Relaxed crystal structures

Al8C3N4 (R-3m), relaxed in HSE06:
{"group": "R-3m", "cell": {"a": 3.21, "c": 55.324}, "sites": [["C", "3a", 0, 0, 0], ["Al", "6c", 0, 0, 0.3156], ["N", "6c", 0, 0, 0.2826], ["Al", "6c", 0, 0, 0.0628], ["N", "6c", 0, 0, 0.0958], ["Al", "6c", 0, 0, 0.225], ["C", "6c", 0, 0, 0.19], ["Al", "6c", 0, 0, 0.1501]]}
